Relaxed structures from a DFT study of the reaction Hf-N-H* + BCl3 → Hf-N-BCl2* + HCl (next cycle's ligand exchange; following N-H* + HfCl4 → N-HfCl3* + HCl and then N-HfCl3* + NH3 → N-HfCl2(NH2)* + HCl and then N-HfCl2(NH2)* + NH3 → N-HfCl(NH2)2* + HCl and then N-HfCl(NH2)2* + NH3 → N-Hf(NH2)3* + HCl; the grafted Hf is bonded to one N and two NH2 of the surface) on β-Si3N4(0001) with 6.0 NH2 and 6.0 NH per nm²

They can include metastable forms and reference structures, such as a clean host or a free molecule. Learned potentials proposed many of the starting structures, and made any amorphous part.

A slab (BCl2H49HfN72Si45), relaxed in r2SCAN+rVV10 with the first 60 atoms held:
170
Lattice="13.1581 0 0 -6.5791 11.3953 0 0 0 27.5" pbc="T T F"
H 10.907 0.976 6
H 6.859 1.361 6
H 1.971 1.461 6
H 4.328 4.775 6
H 0.28 5.159 6
H 8.55 5.26 6
H -2.251 8.573 6
H 6.859 8.958 6
H 1.971 9.058 6
H 4.546 1.866 6.36
H -0.657 2.727 6.36
H 9.268 3.005 6.359
H -2.033 5.664 6.36
H 5.922 6.525 6.36
H 2.69 6.803 6.359
H 4.546 9.463 6.36
H -0.657 10.323 6.36
H -3.89 10.602 6.359
N 8.772 0 7.197
Si 10.487 0.212 7.197
Si 7.731 1.378 7.197
Si 1.52 2.207 7.197
N -0.203 2.392 7.197
N 4.609 2.426 7.197
N 8.752 2.779 7.197
N 2.193 3.798 7.197
Si 3.908 4.011 7.197
Si 1.152 5.177 7.197
Si 8.099 6.006 7.197
N -1.97 6.225 7.197
N 6.376 6.19 7.197
N 2.173 6.577 7.197
N -4.386 7.597 7.197
Si -2.672 7.809 7.197
Si 7.731 8.975 7.197
Si 1.52 9.804 7.197
N -0.203 9.989 7.197
N 4.609 10.023 7.197
N -4.406 10.375 7.197
N 4.386 0 8.649
N 10.985 1.02 8.649
N 1.97 1.372 8.649
N 6.782 1.406 8.649
Si 5.059 1.591 8.649
Si -1.152 2.42 8.649
Si 9.251 3.586 8.649
N -2.193 3.798 8.649
N 4.406 4.818 8.649
N 0.203 5.205 8.649
N 8.549 5.171 8.649
Si -1.52 5.39 8.649
Si 5.427 6.218 8.649
Si 2.672 7.384 8.649
N 4.386 7.597 8.649
N -2.173 8.617 8.649
N 1.97 8.969 8.649
N 6.782 9.003 8.649
Si 5.059 9.188 8.649
Si -1.152 10.017 8.649
Si -3.908 11.183 8.649
N 8.775 0.004 10.117
Si 10.494 0.206 10.102
Si 7.739 1.39 10.1
Si 1.508 2.209 10.107
N -0.219 2.398 10.102
N 4.614 2.413 10.098
N 8.763 2.793 10.098
N 2.189 3.799 10.125
Si 3.909 3.998 10.101
Si 1.155 5.188 10.104
Si 8.085 6.004 10.1
N -1.958 6.219 10.103
N 6.359 6.178 10.095
N 2.184 6.584 10.094
N 8.773 7.591 10.111
Si -2.67 7.803 10.093
Si 7.735 8.975 10.093
Si 1.508 9.81 10.086
N -0.217 9.992 10.104
N 4.614 10.012 10.093
N -4.405 10.383 10.096
Si 2.673 7.394 11.55
N -2.207 8.637 11.537
N 6.775 8.947 11.526
N 2 8.977 11.521
Si 5.07 9.166 11.538
N 4.379 -0.001 11.639
N 10.994 1.013 11.554
N 1.966 1.388 11.569
N 6.79 1.399 11.551
Si 5.072 1.576 11.553
Si -1.162 2.422 11.57
Si 9.245 3.604 11.563
N 4.405 4.792 11.56
N 0.217 5.235 11.565
N 8.534 5.176 11.552
Si -1.501 5.412 11.579
Si 5.419 6.191 11.558
Si -1.146 10.015 11.593
Si -3.918 11.193 11.555
N -2.192 3.818 11.675
N 4.387 7.58 11.654
N 4.578 2.449 12.946
N 8.729 2.729 12.939
N 6.414 6.177 12.949
Si 1.51 9.828 12.936
N 4.599 10.061 12.919
N -4.492 10.352 12.932
Si 10.484 0.226 13.012
Si 7.723 1.346 13.01
Si 1.532 2.227 13.023
N -0.164 2.433 12.965
Si 3.901 4.017 13.027
Si 1.147 5.177 13.03
Si 8.112 5.996 13.018
N -1.987 6.312 12.972
N 2.173 6.553 12.96
Si -2.716 7.853 12.974
Si 7.691 8.952 12.994
N -0.171 9.955 12.978
N 8.746 7.596 13.121
N 2.206 11.387 13.112
N 2.196 3.813 13.151
H 9.469 2.704 13.638
H -0.494 3.146 13.617
H 2.956 6.456 13.607
H 4.419 1.819 13.724
H -2.397 5.678 13.659
H 6.051 6.816 13.652
H 4.464 9.447 13.712
H -4.715 11.032 13.675
H -3.009 9.706 14.105
N 10.876 1.09 14.443
N 4.321 4.908 14.446
N 0.158 5.088 14.438
N 8.707 5.21 14.426
H 1.713 8.039 14.424
N -2.385 8.92 14.351
N 6.736 8.911 14.44
N 6.791 1.217 14.458
N 1.875 1.293 14.451
N 1.745 9.055 14.493
H 11.827 1.36 14.636
H 8.409 4.27 14.635
H 5.3 5.072 14.632
H -0.442 5.875 14.641
H 6.143 1.962 14.67
H 6.255 9.763 14.692
H 2.818 1.112 14.788
H 2.536 9.342 15.054
Hf -0.509 10 15.096
H 1.292 1.543 15.239
H -2.821 8.492 15.169
H 7.254 8.561 15.237
H 10.337 0.894 15.274
H 7.341 0.972 15.289
H 3.83 4.619 15.281
H 0.639 4.8 15.279
H 8.813 5.77 15.26
N -2.057 11.229 15.818
N -0.493 8.105 16.222
H -2.921 10.826 16.168
H 4.755 0.6 16.441
H 0.486 7.886 16.378
N 0.781 10.8 16.601
H 1.63 10.339 16.904
B -1.257 7.266 16.985
Cl -3.057 7.422 17.148
H 0.362 11.179 17.444
Cl -0.577 5.899 17.927

A slab (BCl2H49HfN72Si45), relaxed in r2SCAN+rVV10 with the first 60 atoms held:
170
Lattice="13.1581 0 0 -6.5791 11.3953 0 0 0 27.5" pbc="T T F"
H 10.907 0.976 6
H 6.859 1.361 6
H 1.971 1.461 6
H 4.328 4.775 6
H 0.28 5.159 6
H 8.55 5.26 6
H -2.251 8.573 6
H 6.859 8.958 6
H 1.971 9.058 6
H 4.546 1.866 6.36
H -0.657 2.727 6.36
H 9.268 3.005 6.359
H -2.033 5.664 6.36
H 5.922 6.525 6.36
H 2.69 6.803 6.359
H 4.546 9.463 6.36
H -0.657 10.323 6.36
H -3.89 10.602 6.359
N 8.772 0 7.197
Si 10.487 0.212 7.197
Si 7.731 1.378 7.197
Si 1.52 2.207 7.197
N -0.203 2.392 7.197
N 4.609 2.426 7.197
N 8.752 2.779 7.197
N 2.193 3.798 7.197
Si 3.908 4.011 7.197
Si 1.152 5.177 7.197
Si 8.099 6.006 7.197
N -1.97 6.225 7.197
N 6.376 6.19 7.197
N 2.173 6.577 7.197
N -4.386 7.597 7.197
Si -2.672 7.809 7.197
Si 7.731 8.975 7.197
Si 1.52 9.804 7.197
N -0.203 9.989 7.197
N 4.609 10.023 7.197
N -4.406 10.375 7.197
N 4.386 0 8.649
N 10.985 1.02 8.649
N 1.97 1.372 8.649
N 6.782 1.406 8.649
Si 5.059 1.591 8.649
Si -1.152 2.42 8.649
Si 9.251 3.586 8.649
N -2.193 3.798 8.649
N 4.406 4.818 8.649
N 0.203 5.205 8.649
N 8.549 5.171 8.649
Si -1.52 5.39 8.649
Si 5.427 6.218 8.649
Si 2.672 7.384 8.649
N 4.386 7.597 8.649
N -2.173 8.617 8.649
N 1.97 8.969 8.649
N 6.782 9.003 8.649
Si 5.059 9.188 8.649
Si -1.152 10.017 8.649
Si -3.908 11.183 8.649
N 8.771 0.001 10.121
Si 10.49 0.205 10.1
Si 7.736 1.389 10.106
Si 1.511 2.206 10.103
N -0.218 2.389 10.1
N 4.614 2.413 10.101
N 8.763 2.79 10.094
N 2.189 3.798 10.116
Si 3.908 3.999 10.098
Si 1.158 5.187 10.1
Si 8.084 6.006 10.098
N -1.959 6.218 10.102
N 6.359 6.183 10.095
N 2.18 6.589 10.094
N 8.771 7.593 10.113
Si -2.67 7.804 10.094
Si 7.734 8.979 10.095
Si 1.502 9.807 10.089
N -0.222 9.984 10.116
N 4.612 10.014 10.092
N -4.401 10.381 10.095
Si 9.26 3.607 11.547
N 4.388 4.81 11.548
N 8.532 5.171 11.548
Si 2.67 7.399 11.55
N -2.207 8.622 11.548
N 1.987 8.982 11.53
N 6.774 8.965 11.531
Si 5.067 9.175 11.54
N 10.984 1.01 11.556
N 1.977 1.384 11.557
N 6.797 1.403 11.567
Si 5.073 1.573 11.557
Si -1.157 2.41 11.567
N 0.222 5.231 11.559
Si -1.495 5.404 11.57
Si 5.41 6.197 11.553
Si -1.146 10 11.619
Si -3.904 11.189 11.554
N -2.187 11.386 11.631
N -2.179 3.812 11.66
N 4.383 7.59 11.653
N 4.577 2.453 12.936
N 8.763 2.742 12.927
N 6.399 6.176 12.947
Si 1.495 9.837 12.946
N 4.572 10.064 12.919
N -4.456 10.338 12.931
Si 10.462 0.231 13.014
Si 7.727 1.389 13.032
Si 1.548 2.222 13.012
N -0.154 2.408 12.96
Si 3.908 4.015 13.015
Si 1.152 5.166 13.019
Si 8.096 5.989 13.009
N -1.991 6.29 12.961
N 2.177 6.545 12.957
Si -2.738 7.816 12.966
Si 7.696 8.964 12.997
N -0.192 9.93 13.035
N 8.756 0.002 13.143
N 2.204 3.809 13.122
N 8.725 7.585 13.116
H 9.512 2.702 13.617
H -0.487 3.112 13.621
H 2.971 6.422 13.589
H 6.056 6.842 13.637
H -2.339 5.655 13.677
H 4.429 9.444 13.706
H -4.574 11.011 13.704
H 4.899 1.996 13.784
H -2.894 9.667 14.177
H 1.796 7.965 14.313
N 10.868 1.101 14.44
N 1.934 1.308 14.437
N 4.322 4.895 14.442
N 0.181 5.065 14.442
N 8.687 5.205 14.43
N -2.38 8.801 14.388
N 6.731 8.935 14.438
N 6.819 1.494 14.499
N 1.772 8.977 14.462
H 11.822 1.358 14.63
H 8.435 4.24 14.584
H 5.293 5.105 14.616
H 6.223 9.788 14.633
H -0.264 5.926 14.745
H 2.859 1.419 14.83
H 6.67 2.437 14.835
H 2.544 9.257 15.051
H 1.263 1.371 15.19
H 0.709 4.688 15.221
H -2.892 8.426 15.185
Hf -0.398 9.569 15.179
H 7.188 0.902 15.251
H 10.328 0.917 15.272
H 3.845 4.594 15.281
H 8.61 5.747 15.28
H 7.284 8.696 15.253
H 5.154 0.533 15.959
N -1.834 11.001 16.035
H -1.323 7.133 16.195
N -0.535 7.764 16.154
N 0.837 10.653 16.502
H 1.828 10.524 16.661
H 0.101 7.515 16.902
B -2.928 10.988 16.854
Cl -3.873 9.496 17.223
H 0.461 11.116 17.32
Cl 3.011 1.068 17.666

A slab (BCl2H49HfN72Si45), relaxed in r2SCAN+rVV10 with the first 60 atoms held:
170
Lattice="13.1581 0 0 -6.5791 11.3953 0 0 0 27.5" pbc="T T F"
H 10.907 0.976 6
H 6.859 1.361 6
H 1.971 1.461 6
H 4.328 4.775 6
H 0.28 5.159 6
H 8.55 5.26 6
H -2.251 8.573 6
H 6.859 8.958 6
H 1.971 9.058 6
H 4.546 1.866 6.36
H -0.657 2.727 6.36
H 9.268 3.005 6.359
H -2.033 5.664 6.36
H 5.922 6.525 6.36
H 2.69 6.803 6.359
H 4.546 9.463 6.36
H -0.657 10.323 6.36
H -3.89 10.602 6.359
N 8.772 0 7.197
Si 10.487 0.212 7.197
Si 7.731 1.378 7.197
Si 1.52 2.207 7.197
N -0.203 2.392 7.197
N 4.609 2.426 7.197
N 8.752 2.779 7.197
N 2.193 3.798 7.197
Si 3.908 4.011 7.197
Si 1.152 5.177 7.197
Si 8.099 6.006 7.197
N -1.97 6.225 7.197
N 6.376 6.19 7.197
N 2.173 6.577 7.197
N -4.386 7.597 7.197
Si -2.672 7.809 7.197
Si 7.731 8.975 7.197
Si 1.52 9.804 7.197
N -0.203 9.989 7.197
N 4.609 10.023 7.197
N -4.406 10.375 7.197
N 4.386 0 8.649
N 10.985 1.02 8.649
N 1.97 1.372 8.649
N 6.782 1.406 8.649
Si 5.059 1.591 8.649
Si -1.152 2.42 8.649
Si 9.251 3.586 8.649
N -2.193 3.798 8.649
N 4.406 4.818 8.649
N 0.203 5.205 8.649
N 8.549 5.171 8.649
Si -1.52 5.39 8.649
Si 5.427 6.218 8.649
Si 2.672 7.384 8.649
N 4.386 7.597 8.649
N -2.173 8.617 8.649
N 1.97 8.969 8.649
N 6.782 9.003 8.649
Si 5.059 9.188 8.649
Si -1.152 10.017 8.649
Si -3.908 11.183 8.649
Si 10.491 0.197 10.1
Si 7.737 1.388 10.092
Si 1.503 2.208 10.105
N -0.223 2.394 10.097
N 4.613 2.419 10.089
N 8.754 2.793 10.096
N 2.191 3.798 10.131
Si 3.912 4.002 10.102
Si 1.158 5.187 10.102
Si 8.09 6.006 10.104
N -1.96 6.213 10.097
N 6.364 6.187 10.095
N 2.188 6.582 10.094
N -4.379 7.596 10.13
Si -2.658 7.805 10.106
Si 7.742 8.984 10.101
Si 1.501 9.804 10.092
N -0.221 9.996 10.099
N 4.621 10.008 10.098
N -4.403 10.39 10.1
N 2.191 11.394 10.121
N 6.781 1.415 11.536
Si 5.061 1.586 11.544
N 1.975 8.964 11.533
N 4.369 0.012 11.626
N 10.983 0.996 11.555
N 1.94 1.381 11.567
Si -1.177 2.404 11.554
Si 9.231 3.595 11.565
N 4.418 4.796 11.56
N 0.213 5.22 11.558
N 8.534 5.176 11.562
Si -1.507 5.377 11.554
Si 5.429 6.199 11.562
Si 2.68 7.391 11.551
N -2.159 8.616 11.562
N 6.809 9.008 11.557
Si 5.089 9.175 11.552
Si -1.148 10.034 11.588
Si -3.919 11.203 11.561
N 10.951 3.794 11.652
N 4.398 7.588 11.652
N -0.185 2.414 12.938
N 4.548 2.438 12.941
N 8.723 2.706 12.946
N -2.01 6.242 12.943
N 6.436 6.222 12.945
N 2.178 6.528 12.946
N 4.582 10.049 12.93
Si 10.482 0.217 13.022
Si 7.722 1.316 12.976
Si 1.505 2.216 13.025
Si 3.894 4.021 13.021
Si 1.143 5.159 13.021
Si 8.13 6.018 13.026
Si -2.661 7.82 13.002
Si 7.728 8.966 13.032
Si 1.485 9.812 12.952
N -0.173 10.081 12.954
N -4.404 10.333 12.954
N 2.205 11.368 13.129
N 2.189 3.797 13.169
N -4.365 7.611 13.176
H 4.075 1.803 13.582
H 9.484 2.649 13.624
H -0.536 3.065 13.638
H -2.485 5.614 13.596
H 2.948 6.443 13.613
H 6.089 6.894 13.63
H 4.417 9.427 13.711
H -3.802 10.509 13.757
N 6.707 1.23 14.409
H 5.953 1.911 14.389
N 4.332 4.927 14.423
N 0.152 5.072 14.428
N 8.714 5.197 14.428
H 1.552 7.975 14.382
N 6.71 8.884 14.427
N 10.86 1.092 14.453
N 2.012 1.431 14.477
H -0.595 5.737 14.545
N -2.024 8.544 14.506
N 1.617 8.985 14.502
H 8.402 4.251 14.586
H 5.313 5.134 14.552
H 6.185 9.729 14.612
H 1.641 0.519 14.71
H 11.82 1.297 14.684
H -1.54 7.778 14.971
H -2.813 8.768 15.123
H 2.412 9.198 15.092
Hf -0.506 10.399 15.061
H 7.281 1.367 15.239
H 10.317 0.829 15.266
H 1.96 2.031 15.291
H 3.918 4.595 15.284
H 0.62 4.858 15.297
H 8.677 5.744 15.279
H 7.262 8.681 15.254
H 3.822 0.742 15.423
N -2.172 11.353 15.674
N 1.008 10.98 16.435
Cl -4.219 9.634 16.768
H 1.635 10.3 16.848
B -2.474 10.641 16.909
N -1.396 9.523 17.053
H 7.301 0.194 17.199
H -1.83 8.626 17.23
H -0.778 9.715 17.831
Cl 3.953 0.305 18.444
